Relaxed surfaces of CsNb2Ir17 (P-3m1)

Miller indices refer to the conventional cell with roughly a = 5.4 Å, c = 15.1 Å. A slab's termination, or an adsorbate's site, needn't be the most stable one. Unless it was free, the lattice is the bulk crystal's, which may come from another functional.

A (0001) slab (2 Cs, 34 Ir and 4 Nb atoms), relaxed in r2SCAN:
40
Lattice="5.3918 0 0 0 9.339 0 0 0 31.9047" pbc="T T F"
Cs 0 0.061 8.498
Ir 0 1.585 11.541
Ir 1.334 3.884 11.532
Ir 4.058 3.884 11.532
Ir 2.696 6.246 11.527
Ir 1.37 8.545 11.533
Ir 4.021 8.545 11.533
Ir 2.696 1.557 11.608
Ir 0 6.231 11.605
Nb 0 3.117 13.721
Ir 2.696 3.122 13.732
Ir 1.357 5.446 13.734
Ir 4.035 5.446 13.734
Nb 2.696 7.781 13.72
Ir 1.338 0.772 13.755
Ir 4.054 0.772 13.755
Ir 0 7.802 13.761
Ir 0 4.669 15.946
Ir 2.696 0.001 15.959
Ir 1.348 2.335 15.952
Ir 4.044 2.335 15.952
Ir 1.348 7.004 15.952
Ir 4.044 7.004 15.952
Ir 2.696 6.206 18.144
Ir 0 1.548 18.173
Nb 2.696 1.553 18.184
Ir 1.358 3.898 18.15
Ir 4.034 3.898 18.15
Nb 0 6.227 18.185
Ir 1.339 8.562 18.17
Ir 4.053 8.562 18.17
Ir 0 3.112 20.297
Ir 2.696 7.777 20.3
Ir 1.362 0.786 20.373
Ir 4.03 0.786 20.373
Ir 2.696 3.084 20.364
Ir 1.326 5.463 20.371
Ir 4.066 5.463 20.371
Ir 0 7.762 20.377
Cs 2.696 4.609 23.407

A (01-11) slab (3 Cs, 51 Ir and 6 Nb atoms), relaxed in r2SCAN with the first 20 atoms held:
60
Lattice="5.3918 0 0 -2.6959 16.2117 0 0 0 28.0058" pbc="T T F"
Ir 0 5.437 12.662
Ir 2.696 5.51 12.664
Ir 1.339 7.784 12.798
Ir 4.053 7.784 12.798
Ir 2.696 10.123 12.902
Ir -1.339 12.462 13.006
Ir 1.339 12.462 13.006
Ir 2.696 14.737 13.14
Ir 0 14.81 13.142
Ir 1.368 6.119 14.931
Ir 4.024 6.119 14.931
Nb 2.696 8.435 15.035
Ir 0 8.452 15.019
Cs 0 2.69 15.138
Ir -1.348 10.796 15.138
Ir 1.348 10.796 15.138
Nb 0 13.156 15.24
Ir 2.696 13.139 15.256
Ir -1.328 15.472 15.344
Ir 1.328 15.472 15.344
Ir 1.403 7.053 8.155
Ir 3.989 7.053 8.155
Ir 0 9.108 8.545
Ir -1.425 11.212 8.519
Ir 1.425 11.212 8.519
Ir 0 4.925 8.571
Ir 2.696 4.861 8.638
Ir 0 13.393 8.805
Ir 2.696 13.523 8.751
Cs 2.696 1.121 9.466
Nb 0 6.83 10.421
Ir 2.696 7.211 10.397
Ir 1.323 4.433 10.724
Ir 4.068 4.433 10.724
Nb 2.696 11.817 10.719
Ir -1.307 9.459 10.775
Ir 1.307 9.459 10.775
Ir 0 11.742 10.818
Ir -1.371 14.155 10.906
Ir 1.371 14.155 10.906
Ir 2.696 6.8 17.125
Ir 0 6.869 17.171
Ir -1.355 9.161 17.277
Ir 1.355 9.161 17.277
Ir 0 11.448 17.391
Ir -1.374 13.767 17.49
Ir 1.374 13.767 17.49
Ir 0 16.072 17.558
Ir 2.696 16.125 17.587
Ir 1.324 7.54 19.327
Ir 4.068 7.54 19.327
Ir 2.696 9.905 19.427
Cs 2.696 3.95 19.468
Nb 0 9.79 19.529
Ir -1.392 12.143 19.525
Ir 1.392 12.143 19.525
Ir 1.337 0.53 19.7
Ir 4.055 0.53 19.7
Ir 0 14.537 19.682
Nb 2.696 14.544 19.728

A (10-10) slab (3 Cs, 51 Ir and 6 Nb atoms), relaxed in r2SCAN with the first 28 atoms held:
60
Lattice="5.3918 0 0 0 15.5247 0 0 0 31.1784" pbc="T T F"
Ir 1.357 9.972 12.843
Ir 4.035 9.972 12.843
Ir 1.328 3.344 12.859
Ir 4.064 3.344 12.859
Nb 0 5.531 13.626
Ir 2.696 5.552 13.616
Ir 0 12.112 13.626
Ir 2.696 12.181 13.649
Ir 1.348 7.762 14.404
Ir 4.044 7.762 14.404
Ir 0 3.344 15.159
Ir 2.696 3.413 15.182
Ir 0 9.972 15.193
Nb 2.696 9.993 15.182
Ir 1.368 12.181 15.949
Ir 4.024 12.181 15.949
Ir 1.339 5.552 15.966
Ir 4.053 5.552 15.966
Cs 0 0 16.739
Ir 2.696 7.762 16.739
Ir 1.368 3.344 17.529
Ir 4.024 3.344 17.529
Ir 1.339 9.972 17.512
Ir 4.053 9.972 17.512
Nb 2.696 5.531 18.295
Ir 0 5.552 18.285
Ir 2.696 12.112 18.295
Ir 0 12.181 18.319
Ir 1.349 3.415 8.324
Ir 4.043 3.415 8.324
Nb 2.696 5.503 8.932
Ir 0 5.518 8.989
Ir 1.394 7.759 9.83
Ir 3.998 7.759 9.83
Ir 2.696 3.396 10.529
Nb 0 9.999 10.496
Ir 0 3.434 10.573
Ir 2.696 9.879 10.562
Ir 1.376 5.62 11.307
Ir 4.016 5.62 11.307
Ir 1.319 12.105 11.345
Ir 4.073 12.105 11.345
Cs 2.696 15.517 11.603
Ir 0 7.81 12.069
Ir 1.303 7.775 18.965
Ir 4.089 7.775 18.965
Ir 2.696 3.316 19.764
Ir 0 3.418 19.761
Ir 2.696 9.823 19.973
Nb 0 10.2 20.059
Ir 1.324 12.594 20.461
Ir 4.068 12.594 20.461
Ir 1.429 5.459 20.61
Ir 3.963 5.459 20.61
Ir 0 7.474 21.203
Cs 2.696 0.245 21.556
Ir 1.4 9.34 22.162
Ir 3.992 9.34 22.162
Ir 2.696 11.58 22.332
Ir 0 11.498 22.378

A (10-10) slab (5 Cs, 85 Ir and 10 Nb atoms), relaxed in r2SCAN with the first 28 atoms held:
100
Lattice="5.3918 0 0 0 15.5247 0 0 0 40.5174" pbc="T T F"
Ir 1.368 3.344 17.529
Ir 4.024 3.344 17.529
Ir 1.339 9.972 17.512
Ir 4.053 9.972 17.512
Nb 2.696 5.531 18.295
Ir 0 5.552 18.285
Ir 2.696 12.112 18.295
Ir 0 12.181 18.319
Ir 1.348 7.762 19.074
Ir 4.044 7.762 19.074
Ir 2.696 3.344 19.828
Ir 0 3.413 19.852
Nb 0 9.993 19.852
Ir 2.696 9.972 19.862
Ir 1.357 5.552 20.635
Ir 4.035 5.552 20.635
Ir 1.328 12.181 20.618
Ir 4.064 12.181 20.618
Cs 2.696 0 21.408
Ir 0 7.762 21.408
Ir 1.328 3.344 22.198
Ir 4.064 3.344 22.198
Ir 1.357 9.972 22.182
Ir 4.035 9.972 22.182
Nb 0 5.531 22.965
Ir 2.696 5.552 22.955
Ir 0 12.112 22.965
Ir 2.696 12.181 22.988
Ir 1.348 3.406 8.317
Ir 4.043 3.406 8.317
Nb 2.696 5.492 8.927
Ir 0 5.512 8.976
Ir 1.396 7.746 9.818
Ir 3.996 7.746 9.818
Ir 2.696 3.385 10.527
Ir 2.696 9.875 10.546
Nb 0 9.987 10.486
Ir 0 3.424 10.563
Ir 1.373 5.61 11.299
Ir 4.019 5.61 11.299
Ir 1.323 12.087 11.333
Ir 4.068 12.087 11.333
Cs 2.696 15.507 11.566
Ir 0 7.799 12.056
Ir 1.356 9.956 12.83
Ir 4.036 9.956 12.83
Ir 1.329 3.348 12.852
Ir 4.063 3.348 12.852
Nb 0 5.525 13.639
Ir 2.696 5.546 13.598
Ir 0 12.101 13.605
Ir 2.696 12.164 13.663
Ir 1.361 7.761 14.365
Ir 4.031 7.761 14.365
Ir 0 3.347 15.166
Ir 2.696 3.418 15.196
Ir 0 9.914 15.206
Nb 2.696 9.985 15.2
Ir 1.362 12.172 15.941
Ir 4.03 12.172 15.941
Ir 1.34 5.556 15.965
Ir 4.052 5.556 15.965
Cs 0 15.52 16.562
Ir 2.696 7.76 16.74
Ir 1.343 7.772 23.747
Ir 4.049 7.772 23.747
Ir 0 3.353 24.514
Ir 2.696 3.45 24.507
Ir 0 9.972 24.552
Nb 2.696 9.994 24.553
Ir 1.336 5.583 25.316
Ir 4.056 5.583 25.316
Ir 1.373 12.188 25.268
Ir 4.019 12.188 25.268
Ir 2.696 7.775 26.085
Cs 0 0.026 26.205
Ir 1.369 3.358 26.853
Ir 4.023 3.358 26.853
Ir 1.335 9.972 26.925
Ir 4.057 9.972 26.925
Ir 0 12.212 27.549
Ir 0 5.684 27.585
Ir 2.696 12.109 27.576
Nb 2.696 5.544 27.697
Ir 1.324 7.802 28.367
Ir 4.067 7.802 28.367
Ir 2.696 3.345 29.101
Ir 0 3.459 29.082
Ir 2.696 9.892 29.348
Nb 0 10.278 29.407
Ir 1.315 12.67 29.716
Ir 4.077 12.67 29.716
Ir 1.4 5.486 29.967
Ir 3.992 5.486 29.967
Ir 0 7.541 30.575
Cs 2.696 0.301 30.923
Ir 1.386 9.443 31.53
Ir 4.006 9.443 31.53
Ir 2.696 11.683 31.599
Ir 0 11.622 31.675

A (02-23) slab (5 Cs, 85 Ir and 10 Nb atoms), relaxed in r2SCAN with the first 32 atoms held:
100
Lattice="5.3918 0 0 -2.6959 34.0632 0 0 0 26.3659" pbc="T T F"
Ir 1.348 9.956 11.382
Ir 4.044 9.956 11.382
Ir 0 26.988 11.382
Nb 0 7.602 11.59
Ir 2.696 7.617 11.573
Ir -1.357 24.655 11.586
Ir 1.357 24.655 11.586
Ir 1.328 5.293 11.791
Ir 4.064 5.293 11.791
Ir 2.696 22.31 11.759
Ir 0 22.383 11.752
Cs 2.696 1.92 12.446
Ir 2.696 15.521 13.141
Ir 0 15.594 13.133
Ir -1.368 32.611 13.101
Ir 1.368 32.611 13.101
Ir 1.339 13.249 13.306
Ir 4.053 13.249 13.306
Ir 0 30.287 13.32
Nb 2.696 30.302 13.302
Ir 2.696 10.916 13.51
Ir -1.348 27.948 13.51
Ir 1.348 27.948 13.51
Ir 1.339 8.584 13.715
Ir 4.053 8.584 13.715
Nb 0 25.594 13.719
Ir 2.696 25.609 13.701
Ir 0 6.239 13.887
Ir 2.696 6.312 13.88
Ir -1.328 23.285 13.92
Ir 1.328 23.285 13.92
Cs 2.696 19.912 14.575
Cs 0 0.523 8.89
Ir -1.327 30.605 8.92
Ir 1.327 30.605 8.92
Ir 0 13.511 9.025
Ir 2.696 13.641 8.952
Nb 0 28.352 9.031
Ir 1.408 11.291 9.062
Ir 3.984 11.291 9.062
Ir 2.696 28.256 9.15
Ir 0 9.071 9.337
Ir -1.391 26.024 9.358
Ir 1.391 26.024 9.358
Ir 1.333 6.761 9.479
Ir 4.059 6.761 9.479
Ir 0 23.643 9.463
Nb 2.696 23.624 9.452
Ir 2.696 4.516 9.724
Ir 0 4.57 9.696
Ir -1.355 21.448 9.733
Ir 1.355 21.448 9.733
Cs 0 18.031 10.273
Ir 1.371 14.637 10.988
Ir 4.021 14.637 10.988
Ir 0 31.575 10.957
Ir 2.696 31.652 11.004
Nb 2.696 12.307 11.136
Ir -1.347 29.297 11.17
Ir 1.347 29.297 11.17
Ir 0 12.233 11.266
Ir -1.326 16.773 14.987
Ir 1.326 16.773 14.987
Ir 2.696 33.508 15.218
Ir 0 33.552 15.224
Ir -1.325 31.206 15.443
Ir 1.325 31.206 15.443
Ir 1.309 11.851 15.534
Ir 4.083 11.851 15.534
Ir 2.696 14.139 15.609
Nb 0 14.454 15.552
Ir 2.696 28.888 15.664
Ir 0 9.585 15.806
Nb 2.696 9.507 15.892
Ir -1.343 26.598 15.857
Ir 1.343 26.598 15.857
Ir 1.368 7.175 16.031
Ir 4.024 7.175 16.031
Ir 0 24.243 16.008
Ir 2.696 24.329 16.05
Cs 0 3.874 16.944
Ir 2.696 16.647 17.117
Ir 1.355 0.397 17.235
Ir 4.037 0.397 17.235
Ir 0 16.571 17.174
Ir 2.696 32.273 17.526
Nb 0 32.289 17.558
Ir 0 12.481 17.705
Ir -1.308 29.884 17.682
Ir 1.308 29.884 17.682
Ir 1.422 14.532 17.856
Ir 3.97 14.532 17.856
Ir 0 27.656 17.871
Ir 0 8.218 18.007
Ir 1.434 10.415 18.006
Ir 3.958 10.415 18.006
Nb 2.696 27.536 17.995
Ir 2.696 8.096 18.071
Ir -1.364 25.293 18.089
Ir 1.364 25.293 18.089

A (01-12) slab (3 Cs, 51 Ir and 6 Nb atoms), relaxed in r2SCAN with the first 24 atoms held:
60
Lattice="5.3918 0 0 0 18.1172 0 0 0 28.2611" pbc="T T F"
Ir 0 4.529 12.053
Ir 2.696 4.458 12.069
Ir 1.368 14.845 12.191
Ir 4.024 14.845 12.191
Ir 0 12.562 12.682
Nb 2.696 12.575 12.662
Ir 1.348 10.262 13.145
Ir 4.044 10.262 13.145
Nb 0 7.949 13.629
Ir 2.696 7.962 13.609
Ir 1.328 5.679 14.099
Ir 4.064 5.679 14.099
Ir 2.696 15.995 14.238
Ir 0 16.066 14.222
Ir 1.339 13.758 14.669
Ir 4.053 13.758 14.669
Cs 2.696 2.407 15.146
Ir 2.696 11.466 15.146
Ir 1.339 9.173 15.623
Ir 4.053 9.173 15.623
Ir 0 6.865 16.07
Ir 2.696 6.936 16.054
Ir 1.328 17.252 16.193
Ir 4.064 17.252 16.193
Ir 1.332 12.374 8.291
Ir 4.059 12.374 8.291
Nb 0 10.152 8.643
Ir 2.696 10.056 8.773
Ir 1.39 7.87 9.229
Ir 4.002 7.87 9.229
Ir 0 5.515 9.648
Nb 2.696 5.496 9.619
Ir 1.359 3.365 10.159
Ir 4.033 3.365 10.159
Ir 0 13.564 10.215
Ir 2.696 13.644 10.239
Ir 1.353 11.32 10.66
Ir 4.038 11.32 10.66
Cs 0 18.038 10.884
Ir 0 9.067 11.123
Ir 1.372 6.786 11.605
Ir 4.019 6.786 11.605
Ir 2.696 14.906 16.728
Nb 0 15.007 16.709
Ir 1.339 12.651 17.106
Ir 4.053 12.651 17.106
Ir 0 10.406 17.565
Nb 2.696 10.365 17.673
Ir 1.37 8.058 18.093
Ir 4.021 8.058 18.093
Ir 0 0.061 18.209
Ir 2.696 0.114 18.17
Ir 1.339 16.034 18.692
Ir 4.053 16.034 18.692
Cs 0 4.581 18.834
Ir 0 13.77 19.073
Ir 1.408 11.599 19.598
Ir 3.984 11.599 19.598
Ir 0 9.396 19.913
Ir 2.696 9.284 19.999

A (01-13) slab (3 Cs, 51 Ir and 6 Nb atoms), relaxed in r2SCAN with the first 24 atoms held:
60
Lattice="5.3918 0 0 -2.6959 20.9106 0 0 0 28.6474" pbc="T T F"
Ir -1.357 11.05 12.537
Ir 1.357 11.05 12.537
Nb 2.696 5.149 12.627
Ir 0 5.158 12.606
Ir 0 8.891 13.444
Ir -1.368 14.771 13.364
Ir 1.368 14.771 13.364
Ir 1.368 3.012 13.524
Ir 4.024 3.012 13.524
Ir 0 12.624 14.282
Nb 2.696 12.633 14.26
Ir 1.357 6.732 14.351
Ir 4.035 6.732 14.351
Ir 0 16.358 15.124
Cs 0 0 15.177
Ir 0 4.619 15.202
Ir 2.696 4.552 15.231
Ir -1.348 10.455 15.177
Ir 1.348 10.455 15.177
Ir 2.696 16.291 15.153
Ir -1.339 14.178 16.004
Ir 1.339 14.178 16.004
Nb 0 8.277 16.094
Ir 2.696 8.286 16.073
Cs 2.696 13.889 7.79
Ir 0 10.081 8.26
Ir 2.696 9.98 8.373
Ir 1.293 7.886 9.103
Ir 4.099 7.886 9.103
Ir -1.315 11.642 9.908
Ir 1.315 11.642 9.908
Ir 2.696 5.849 10.052
Nb 0 9.46 10.761
Ir 1.36 3.696 10.883
Ir 4.031 3.696 10.883
Ir 2.696 9.441 10.888
Ir 2.696 13.223 11.626
Ir 1.344 7.324 11.746
Ir 4.048 7.324 11.746
Ir 0 13.159 11.69
Ir 0 1.626 11.8
Ir 2.696 1.676 11.753
Cs 0 18.35 12.219
Ir -1.334 17.805 16.784
Ir 1.334 17.805 16.784
Ir 2.696 12.019 16.927
Ir 1.34 6.15 17.002
Ir 4.052 6.15 17.002
Nb 0 15.811 17.724
Ir 2.696 15.793 17.701
Ir 1.338 9.907 17.816
Ir 4.054 9.907 17.816
Ir -1.305 13.561 18.553
Ir 1.305 13.561 18.553
Ir 0 7.703 18.677
Ir 2.696 7.79 18.683
Ir 0 11.505 19.425
Nb 2.696 11.441 19.57
Ir 1.364 9.326 20.343
Ir 4.028 9.326 20.343

A (01-13) slab (5 Cs, 85 Ir and 10 Nb atoms), relaxed in r2SCAN with the first 24 atoms held:
100
Lattice="5.3918 0 0 -2.6959 20.9106 0 0 0 35.5809" pbc="T T F"
Ir -1.339 14.178 16.004
Ir 1.339 14.178 16.004
Nb 0 8.277 16.094
Ir 2.696 8.286 16.073
Ir -1.328 17.899 16.831
Ir 1.328 17.899 16.831
Ir 2.696 12.019 16.911
Ir 1.328 6.14 16.991
Ir 4.064 6.14 16.991
Nb 0 15.761 17.727
Ir 2.696 15.753 17.749
Ir 1.339 9.861 17.817
Ir 4.053 9.861 17.817
Cs 2.696 3.128 18.644
Ir -1.348 13.583 18.644
Ir 1.348 13.583 18.644
Ir 0 19.419 18.619
Ir 2.696 19.487 18.59
Ir 0 7.68 18.698
Ir 2.696 7.748 18.669
Ir 0 11.414 19.539
Ir -1.357 17.306 19.471
Ir 1.357 17.306 19.471
Nb 2.696 11.406 19.561
Ir 0 10.141 8.252
Cs 2.696 14.33 8.267
Ir 2.696 10.053 8.361
Ir 1.284 7.953 9.036
Ir 4.108 7.953 9.036
Ir -1.318 11.649 9.922
Ir 1.318 11.649 9.922
Ir 2.696 6.031 9.963
Ir 1.3 3.985 10.506
Ir 4.092 3.985 10.506
Nb 0 9.451 10.754
Ir 2.696 9.437 10.898
Ir 0 13.146 11.721
Ir 2.696 13.211 11.655
Ir 2.696 2.247 11.807
Ir 1.378 7.339 11.775
Ir 4.014 7.339 11.775
Ir 0 2.217 11.902
Ir 0 5.139 12.429
Nb 2.696 4.806 12.632
Ir -1.361 11.01 12.557
Ir 1.361 11.01 12.557
Cs 0 19.516 13.075
Ir -1.363 14.775 13.368
Ir 1.363 14.775 13.368
Ir 0 8.871 13.453
Ir 1.378 2.825 13.947
Ir 4.013 2.825 13.947
Ir 1.359 6.677 14.298
Ir 4.033 6.677 14.298
Ir 0 12.625 14.281
Nb 2.696 12.626 14.255
Ir 2.696 16.294 15.148
Ir 0 16.353 15.116
Ir 0 4.652 15.232
Ir 1.352 10.448 15.183
Ir 4.04 10.448 15.183
Ir 2.696 4.588 15.305
Cs 0 0.568 16.095
Ir 1.329 0.127 20.303
Ir 4.063 0.127 20.303
Ir 0 15.153 20.372
Ir 1.366 9.26 20.462
Ir 4.026 9.26 20.462
Ir 0 18.906 21.222
Nb 2.696 18.891 21.183
Ir -1.36 12.994 21.283
Ir 1.36 12.994 21.283
Ir 0 1.624 22.046
Ir 2.696 1.675 22.043
Ir 0 10.885 22.126
Ir -1.336 16.747 22.137
Ir 1.336 16.747 22.137
Ir 2.696 10.82 22.169
Cs 0 6.443 22.422
Ir 2.696 14.585 22.941
Nb 0 14.534 23.004
Ir -1.326 20.416 22.968
Ir 1.326 20.416 22.968
Ir 1.358 3.146 23.685
Ir 4.034 3.146 23.685
Ir -1.339 12.416 23.918
Ir 1.339 12.416 23.918
Ir 2.696 18.273 23.877
Ir 0 1.148 24.618
Nb 2.696 1.169 24.651
Ir -1.339 16.152 24.75
Ir 1.339 16.152 24.75
Ir -1.306 19.827 25.503
Ir 1.306 19.827 25.503
Ir 0 13.957 25.594
Ir 2.696 14.044 25.595
Ir 0 17.759 26.363
Nb 2.696 17.691 26.504
Ir -1.364 15.576 27.271
Ir 1.364 15.576 27.271

A (02-21) slab (5 Cs, 85 Ir and 10 Nb atoms), relaxed in r2SCAN with the first 40 atoms held:
100
Lattice="5.3918 0 0 -2.6959 31.3985 0 0 0 27.6748" pbc="T T F"
Ir 0 8.37 11.653
Ir -1.348 24.07 11.653
Ir 1.348 24.07 11.653
Ir 1.357 10.671 12.089
Ir 4.035 10.671 12.089
Ir 0 26.373 12.104
Nb 2.696 26.392 12.091
Ir 0 12.903 12.546
Ir -1.368 28.669 12.524
Ir 1.368 28.669 12.524
Ir 2.696 12.975 12.558
Cs 2.696 0.694 12.808
Ir 1.328 4.118 13.092
Ir 4.064 4.118 13.092
Ir 0 19.812 13.057
Ir 2.696 19.885 13.07
Nb 0 6.396 13.524
Ir 2.696 6.415 13.511
Ir -1.339 22.116 13.526
Ir 1.339 22.116 13.526
Ir 1.348 8.718 13.962
Ir 4.044 8.718 13.962
Ir 2.696 24.417 13.962
Ir 0 11.02 14.413
Nb 2.696 11.04 14.4
Ir -1.339 26.717 14.398
Ir 1.339 26.717 14.398
Ir 1.368 13.317 14.832
Ir 4.024 13.317 14.832
Ir 2.696 28.949 14.854
Ir 0 29.021 14.867
Cs 0 16.741 15.116
Ir 0 4.46 15.365
Ir 2.696 4.533 15.378
Ir -1.368 20.165 15.4
Ir 1.368 20.165 15.4
Ir 1.339 6.764 15.835
Ir 4.053 6.764 15.835
Nb 2.696 22.442 15.833
Ir 0 22.461 15.82
Ir 1.358 3.479 8.594
Ir 4.034 3.479 8.594
Cs 0 0.074 8.713
Ir -1.403 22.037 8.812
Ir 1.403 22.037 8.812
Ir 0 5.659 8.926
Nb 2.696 5.654 8.89
Ir 0 19.879 8.928
Ir 2.696 19.806 8.981
Ir 1.389 8.001 9.432
Ir 4.003 8.001 9.432
Ir 0 24.03 9.464
Nb 0 10.334 9.772
Ir -1.428 26.118 9.776
Ir 1.428 26.118 9.776
Ir 2.696 10.198 9.864
Cs 2.696 15.921 9.868
Ir 1.318 12.533 10.282
Ir 4.074 12.533 10.282
Ir 0 28.264 10.319
Ir 2.696 28.357 10.305
Ir 0 3.826 10.801
Ir 2.696 3.783 10.783
Ir -1.326 19.1 10.988
Ir 1.326 19.1 10.988
Nb 0 21.523 11.04
Ir 2.696 21.856 11.067
Ir 1.373 6.101 11.216
Ir 4.019 6.101 11.216
Ir -1.3 24.759 16.158
Ir 1.3 24.759 16.158
Ir 2.696 9.015 16.286
Ir 1.321 11.299 16.705
Ir 4.071 11.299 16.705
Ir 2.696 26.934 16.841
Nb 0 27.313 16.881
Ir -1.326 29.728 16.938
Ir 1.326 29.728 16.938
Ir 0 13.613 17.134
Ir 2.696 13.566 17.119
Ir 1.377 4.886 17.637
Ir 4.014 4.886 17.637
Ir 2.696 20.504 17.606
Ir 0 20.615 17.59
Cs 0 1.504 18.109
Ir 0 7.2 18.078
Ir -1.443 22.753 18.142
Ir 1.443 22.753 18.142
Nb 2.696 7.09 18.163
Ir 0 24.81 18.417
Ir 1.302 9.411 18.488
Ir 4.09 9.411 18.488
Ir 2.696 29.013 18.942
Ir 2.696 11.742 18.997
Nb 0 11.777 19.037
Ir 0 28.932 18.992
Ir -1.412 26.774 19.101
Ir 1.412 26.774 19.101
Ir 1.35 13.927 19.324
Ir 4.042 13.927 19.324

A (01-12) slab (5 Cs, 85 Ir and 10 Nb atoms), relaxed in r2SCAN with the first 22 atoms held:
100
Lattice="5.3918 0 0 0 18.1172 0 0 0 37.3103" pbc="T T F"
Ir 1.357 11.58 16.669
Ir 4.035 11.58 16.669
Ir 0 9.343 17.101
Ir 2.696 9.272 17.116
Ir 1.368 1.542 17.239
Ir 4.024 1.542 17.239
Ir 0 17.376 17.73
Nb 2.696 17.389 17.71
Ir 1.348 15.076 18.193
Ir 4.044 15.076 18.193
Nb 0 12.763 18.676
Ir 2.696 12.776 18.657
Ir 1.328 10.493 19.147
Ir 4.064 10.493 19.147
Ir 2.696 2.692 19.286
Ir 0 2.763 19.27
Ir 1.339 0.455 19.717
Ir 4.053 0.455 19.717
Cs 2.696 7.221 20.194
Ir 2.696 16.28 20.194
Ir 1.339 13.987 20.671
Ir 4.053 13.987 20.671
Ir 1.366 14.769 9.332
Ir 4.026 14.769 9.332
Nb 2.696 12.546 9.69
Ir 0 12.452 9.825
Cs 0 1.255 10.142
Ir 1.306 10.254 10.264
Ir 4.086 10.254 10.264
Nb 0 7.874 10.673
Ir 2.696 7.886 10.708
Ir 1.335 5.743 11.24
Ir 4.057 5.743 11.24
Ir 0 16.032 11.286
Ir 2.696 15.97 11.266
Ir 1.348 13.729 11.71
Ir 4.044 13.729 11.71
Ir 2.696 11.466 12.158
Ir 1.325 9.187 12.638
Ir 4.067 9.187 12.638
Ir 0 6.869 13.144
Ir 2.696 6.941 13.143
Ir 1.343 17.249 13.228
Ir 4.049 17.249 13.228
Cs 2.696 3.239 13.61
Nb 0 14.985 13.727
Ir 2.696 14.921 13.765
Ir 1.337 12.643 14.161
Ir 4.055 12.643 14.161
Ir 0 10.351 14.632
Nb 2.696 10.354 14.683
Ir 1.369 8.084 15.139
Ir 4.023 8.084 15.139
Ir 0 0.281 15.289
Ir 2.696 0.326 15.266
Ir 1.355 16.153 15.717
Ir 4.037 16.153 15.717
Ir 0 13.863 16.191
Cs 0 5.175 16.793
Ir 0 11.682 21.124
Ir 2.696 11.756 21.101
Ir 1.323 3.947 21.224
Ir 4.069 3.947 21.224
Nb 0 1.697 21.739
Ir 2.696 1.681 21.741
Ir 1.356 17.5 22.193
Ir 4.036 17.5 22.193
Ir 0 15.2 22.642
Nb 2.696 15.182 22.684
Ir 1.367 12.902 23.137
Ir 4.025 12.902 23.137
Ir 0 5.061 23.247
Ir 2.696 5.137 23.169
Ir 1.361 2.896 23.785
Ir 4.031 2.896 23.785
Ir 0 0.58 24.192
Ir 1.365 16.433 24.662
Ir 4.027 16.433 24.662
Ir 1.382 6.634 24.8
Ir 4.01 6.634 24.8
Ir 2.696 14.105 25.13
Ir 0 14.186 25.062
Cs 0 10.218 25.405
Nb 2.696 4.433 25.759
Ir 0 4.051 25.912
Ir 1.377 1.764 26.132
Ir 4.015 1.764 26.132
Ir 2.696 17.645 26.61
Nb 0 17.604 26.729
Ir 0 6.756 26.921
Ir 2.696 6.747 27.019
Ir 1.326 15.296 27.112
Ir 4.066 15.296 27.112
Ir 1.305 4.804 28.015
Ir 4.086 4.804 28.015
Ir 2.696 2.691 28.16
Ir 1.267 0.656 28.701
Ir 4.125 0.656 28.701
Ir 0 16.465 29.043
Ir 2.696 16.575 28.951

A (11-21) slab (4 Cs, 68 Ir and 8 Nb atoms), relaxed in r2SCAN with the first 31 atoms held:
80
Lattice="9.339 0 0 4.6695 15.757 0 0 0 26.6265" pbc="T T F"
Ir 3.879 2.145 11.398
Ir 8.549 2.138 11.438
Ir 12.452 11.01 11.59
Ir 7.759 11.079 11.602
Ir 5.443 4.316 11.805
Ir 10.112 4.319 11.787
Ir 2.335 6.495 12.174
Ir 7.004 6.495 12.174
Cs 9.339 14.373 12.174
Ir 8.566 8.674 12.544
Ir 3.896 8.671 12.561
Ir 6.249 1.911 12.746
Ir 1.556 1.979 12.758
Ir 5.459 10.852 12.91
Ir 10.129 10.845 12.95
Ir 3.123 4.087 13.124
Nb 7.782 4.066 13.121
Ir 9.339 6.264 13.502
Ir 6.216 8.442 13.88
Nb 10.895 8.462 13.884
Ir 3.879 1.676 14.094
Ir 8.549 1.683 14.054
Ir 7.782 10.549 14.246
Ir 12.428 10.618 14.258
Ir 5.443 3.857 14.444
Ir 10.112 3.854 14.461
Ir 2.335 6.033 14.83
Ir 7.004 6.033 14.83
Cs 4.669 13.912 14.83
Ir 3.896 8.213 15.2
Ir 8.566 8.21 15.217
Ir 9.345 7.131 8.453
Nb 10.897 9.332 8.61
Ir 6.175 9.296 8.662
Ir 3.998 2.623 8.902
Ir 8.632 2.721 8.929
Ir 7.717 11.365 9.095
Ir 12.358 11.479 9.071
Ir 5.486 4.77 9.204
Ir 10.098 4.871 9.229
Cs 4.75 14.793 9.481
Ir 7.041 6.925 9.57
Ir 2.26 6.974 9.604
Ir 3.865 9.117 9.728
Ir 8.569 9.125 9.788
Ir 1.591 2.402 10.096
Ir 6.288 2.481 10.131
Ir 10.096 11.274 10.139
Nb 3.135 4.522 10.319
Ir 5.409 11.245 10.267
Ir 7.806 4.597 10.47
Ir 4.644 6.728 10.836
Nb 6.226 8.896 11.195
Ir 10.884 8.914 11.194
Ir 1.588 1.507 15.398
Ir 6.225 1.5 15.387
Ir 10.141 10.431 15.533
Ir 5.483 10.397 15.552
Nb 3.142 3.626 15.828
Ir 7.764 3.639 15.826
Ir 4.705 5.815 16.18
Ir 9.36 5.79 16.214
Ir 10.898 7.945 16.558
Ir 8.54 1.312 16.704
Ir 3.976 1.353 16.684
Nb 6.18 8.032 16.707
Ir 3.037 10.089 16.895
Ir 7.719 10.167 16.965
Ir 10.152 3.335 17.26
Ir 5.43 3.475 17.375
Ir 2.336 5.571 17.459
Ir 7.082 5.57 17.479
Cs 9.214 13.533 17.455
Ir 8.478 7.734 17.804
Ir 3.869 7.815 17.817
Ir 6.324 1.112 17.938
Ir 10.021 9.865 18.046
Ir 5.347 9.966 18.069
Nb 7.819 3.147 18.363
Ir 3.099 3.275 18.373
